Relaxed structures from a DFT study of Sc substituting for Al at the coincidence interface of Al3Sc(111) with O-terminated α-quartz SiO2(0001)

They can include metastable forms and reference structures, such as a clean host or a free molecule. Learned potentials proposed many of the starting structures, and made any amorphous part.

A slab (Al60O48Sc20Si20, net moment 0.4 μB), relaxed in r2SCAN with the first 24 atoms held:
148
Lattice="8.6688 5.0049 0 -8.6688 5.0049 0 0 0 38.53" pbc="T T F"
Si -1.861 3.516 15.063
Si -6.321 6.066 15.087
Si 2.376 6.011 15.206
Si -1.43 8.113 15.268
O 2.099 2.583 15.479
O -2.145 4.993 15.578
O 1.904 7.372 15.944
O 7.324 4.431 16.205
O -1.459 2.54 16.318
O -6.461 5.19 16.513
O -0.917 7.055 16.489
O 2.559 5.065 16.567
Al 2.22 3.282 17.142
Al -2.137 5.674 17.226
Al 2.312 8.431 17.369
Sc 6.624 5.895 17.591
Al -0.446 3.307 17.721
Sc 0.767 5.935 17.681
Al -0.732 8.459 17.805
Al 0.95 0.931 17.948
Al -3.807 3.241 17.94
Al 5.022 3.236 17.925
Al 3.835 5.717 17.895
Sc -4.898 5.806 17.953
O 0.532 0.583 6.542
O 5.092 6.654 6.489
O 0.122 4.336 6.679
O -3.38 6.773 6.67
O 0.35 9.243 6.671
O 3.201 3.18 7.465
O 1.875 2.719 7.819
Si -4.311 7.052 7.932
Si 5.628 6.497 8.018
Si 0.858 4.034 8.062
O 7.062 5.732 8.054
Si -0.263 9.833 8.145
O -5.158 5.824 8.568
O 1.777 5.205 8.68
O -2.748 2.894 8.788
O 4.399 5.771 8.797
O -0.825 8.454 8.831
O -3.406 7.69 9.137
O -0.163 3.541 9.234
O -7.762 5.345 9.158
Si 3.018 5.585 9.613
Si -6.28 5.697 9.711
Si -2.058 8.217 9.833
Si -1.616 3.266 9.864
O 2.55 6.96 10.329
O -2.15 4.585 10.633
O 6.275 4.59 10.628
O 2.352 2.009 10.663
O -5.742 4.528 10.702
O 3.26 4.489 10.799
O -1.467 2.072 10.962
O -1.571 7.162 10.955
Si 2.799 8.11 11.402
Si 2.84 3.183 11.637
Si 6.928 5.648 11.637
Si -1.694 5.733 11.65
O -4.532 2.713 12.234
O 8.326 5.044 12.177
O -0.241 5.378 12.265
O 1.602 8.216 12.5
O 4.08 2.732 12.606
O 1.611 3.53 12.636
O -2.785 5.816 12.855
O 5.903 5.834 12.896
Si 0.566 9.224 13.197
Si 0.47 4.407 13.323
Si 4.796 6.876 13.421
Si -3.767 6.812 13.642
O -0.642 3.448 14.004
O -7.352 5.34 14.102
O -0.356 8.24 14.103
O 3.675 6.049 14.287
O -3.215 2.895 14.465
O 1.105 5.359 14.488
O -4.799 5.922 14.546
O -2.881 7.746 14.679
Sc -2.069 4.224 19.996
Al 2.33 6.654 20.023
Sc 0.825 9.114 20.047
Al -0.651 1.692 20.105
Al 0.843 4.217 20.103
Al 6.563 4.192 20.079
Al -0.626 6.667 20.103
Al 2.265 1.637 20.18
Al -4.955 4.17 20.24
Al -3.532 6.698 20.224
Al 5.188 6.651 20.174
Sc 3.681 4.128 20.253
Al -2.069 2.507 22.466
Sc 0.82 2.508 22.485
Al 3.711 2.48 22.54
Al -6.419 4.991 22.504
Al -3.508 4.983 22.507
Al -0.635 5.007 22.46
Al 2.239 5.01 22.502
Al 5.154 5.01 22.532
Al 8.045 5.012 22.475
Sc -2.064 7.524 22.488
Al 0.812 7.501 22.474
Sc 3.694 7.483 22.511
Al 0.811 0.841 24.848
Sc 0.811 5.846 24.849
Al -3.524 3.337 24.857
Al -0.629 3.34 24.852
Al 2.248 3.338 24.871
Al 5.154 3.336 24.866
Sc -4.97 5.834 24.872
Al -2.074 5.849 24.856
Al 3.7 5.841 24.876
Sc 6.595 5.843 24.854
Al -0.626 8.346 24.85
Al 2.253 8.338 24.866
Al -0.636 1.678 27.22
Al 2.256 1.672 27.233
Al -4.973 4.175 27.23
Sc -2.081 4.176 27.188
Al 0.801 4.186 27.245
Sc 3.693 4.172 27.232
Al 6.592 4.177 27.22
Al -3.521 6.678 27.218
Al -0.63 6.671 27.24
Al 5.143 6.675 27.228
Sc 0.81 9.179 27.22
Al 2.244 6.669 27.25
Sc 0.811 2.469 29.59
Al 3.701 2.514 29.592
Al -2.056 2.559 29.569
Al -6.434 4.951 29.625
Al -3.474 5.008 29.572
Al 5.078 5.025 29.626
Al 8.038 5.014 29.588
Sc -2.117 7.544 29.584
Sc 3.718 7.526 29.603
Al -0.622 5.02 29.671
Al 2.181 5.008 29.724
Al 0.767 7.461 29.723
Al 2.403 3.298 31.939
Sc -4.877 5.787 31.871
Sc 6.577 5.956 31.869
Al -0.6 8.504 31.929
Al 0.891 0.734 32.029
Al 5.087 3.473 32.031
Al 3.594 5.776 31.955
Al 2.138 8.305 31.952

A slab (Al59O48Sc21Si20, net moment 0.6 μB), relaxed in r2SCAN with the first 24 atoms held:
148
Lattice="8.6688 5.0049 0 -8.6688 5.0049 0 0 0 38.53" pbc="T T F"
Si -1.861 3.516 15.063
Si -6.321 6.066 15.087
Si 2.376 6.011 15.206
Si -1.43 8.113 15.268
O 2.099 2.583 15.479
O -2.145 4.993 15.578
O 1.904 7.372 15.944
O 7.324 4.431 16.205
O -1.459 2.54 16.318
O -6.461 5.19 16.513
O -0.917 7.055 16.489
O 2.559 5.065 16.567
Al 2.22 3.282 17.142
Al -2.137 5.674 17.226
Al 2.312 8.431 17.369
Sc 6.624 5.895 17.591
Al -0.446 3.307 17.721
Sc 0.767 5.935 17.681
Al -0.732 8.459 17.805
Al 0.95 0.931 17.948
Al -3.807 3.241 17.94
Al 5.022 3.236 17.925
Al 3.835 5.717 17.895
Sc -4.898 5.806 17.953
O -3.628 6.889 6.495
O 5.615 6.519 6.592
O 0.318 4.589 6.688
O 1.133 9.072 6.747
O 3.016 3.187 7.559
O 6.409 5.553 7.611
O 1.836 8.015 7.746
Si -4.37 7.159 7.883
O 1.748 2.621 8.003
Si 0.679 3.916 8.087
Si 5.178 6.472 8.149
Si 0.676 9.011 8.297
O 3.816 5.803 8.624
O -4.994 5.88 8.666
O -0.738 8.431 8.749
O -0.551 3.215 8.883
O -3.349 7.869 8.94
O 1.304 5.028 9.097
O -3.139 2.672 9.157
O -7.522 5.138 9.35
Si 2.666 5.578 9.722
Si -2.021 8.302 9.709
Si -6.056 5.65 9.84
Si -1.786 3.174 9.89
O 2.303 6.989 10.438
O -2.107 4.619 10.539
O 6.357 4.719 10.455
O 2.458 1.958 10.777
O -5.456 4.48 10.8
O 3.226 4.531 10.847
O -1.649 7.219 10.862
O -1.449 2.135 11.102
Si 2.853 8.083 11.474
Si 6.972 5.641 11.628
Si -1.724 5.784 11.573
Si 2.835 3.217 11.694
O 8.357 4.976 12.121
O 4.176 7.496 12.188
O -0.291 5.449 12.253
O 1.541 3.553 12.599
O 1.725 8.307 12.62
O 4.067 2.843 12.694
O -2.841 5.861 12.759
O 5.951 5.702 12.911
Si 0.579 9.247 13.228
Si 0.431 4.461 13.298
Si 4.848 6.76 13.435
Si -3.779 6.827 13.635
O -0.648 3.489 14
O -7.425 5.407 14.133
O -0.358 8.246 14.097
O 3.714 5.998 14.336
O -3.177 2.853 14.414
O 1.112 5.4 14.446
O -4.818 5.903 14.5
O -2.872 7.712 14.687
Sc -2.07 4.224 19.995
Al 2.33 6.654 20.022
Sc 0.825 9.114 20.046
Al -0.651 1.693 20.105
Al 0.843 4.218 20.103
Al 6.562 4.192 20.078
Al -0.626 6.666 20.102
Al 2.266 1.638 20.179
Al -4.956 4.17 20.239
Al -3.532 6.698 20.224
Al 5.187 6.65 20.173
Sc 3.681 4.128 20.251
Al -2.069 2.508 22.465
Sc 0.82 2.509 22.485
Al 3.71 2.483 22.54
Al -6.418 4.992 22.503
Al -3.507 4.984 22.508
Al -0.635 5.007 22.46
Al 2.239 5.01 22.502
Al 5.153 5.009 22.53
Al 8.045 5.012 22.475
Sc -2.065 7.524 22.486
Al 0.812 7.501 22.473
Sc 3.694 7.483 22.509
Al 0.812 0.841 24.847
Sc 6.594 5.842 24.849
Al -0.627 8.344 24.85
Al -3.52 3.338 24.854
Al -0.63 3.342 24.851
Al 2.25 3.339 24.875
Al 5.153 3.336 24.866
Sc -4.968 5.837 24.873
Al -2.073 5.848 24.856
Sc 0.813 5.846 24.855
Al 3.702 5.84 24.873
Al 2.254 8.341 24.86
Al -0.635 1.675 27.207
Al 2.263 1.674 27.241
Al -4.967 4.178 27.221
Sc -2.076 4.179 27.196
Sc 3.702 4.173 27.236
Al 6.595 4.172 27.215
Al -3.528 6.677 27.232
Al -0.629 6.67 27.241
Al 5.15 6.678 27.215
Sc 0.815 9.18 27.209
Al 0.807 4.185 27.251
Al 2.243 6.665 27.253
Sc 0.793 2.445 29.57
Al -2.057 2.55 29.554
Al -6.431 4.954 29.624
Al -3.474 5.014 29.587
Al 5.091 5.035 29.628
Al 8.043 4.983 29.578
Sc -2.128 7.536 29.576
Sc 3.734 7.542 29.566
Al 3.658 2.554 29.687
Al -0.603 4.997 29.715
Al 2.202 4.997 29.724
Al 0.765 7.449 29.671
Sc 6.632 5.943 31.85
Sc -4.892 5.748 31.912
Al 3.608 5.821 31.896
Al 2.11 8.206 31.916
Al -0.625 8.441 31.891
Al 4.991 3.458 32.041
Al 0.873 0.642 32.059
Sc 2.05 3.356 32.225
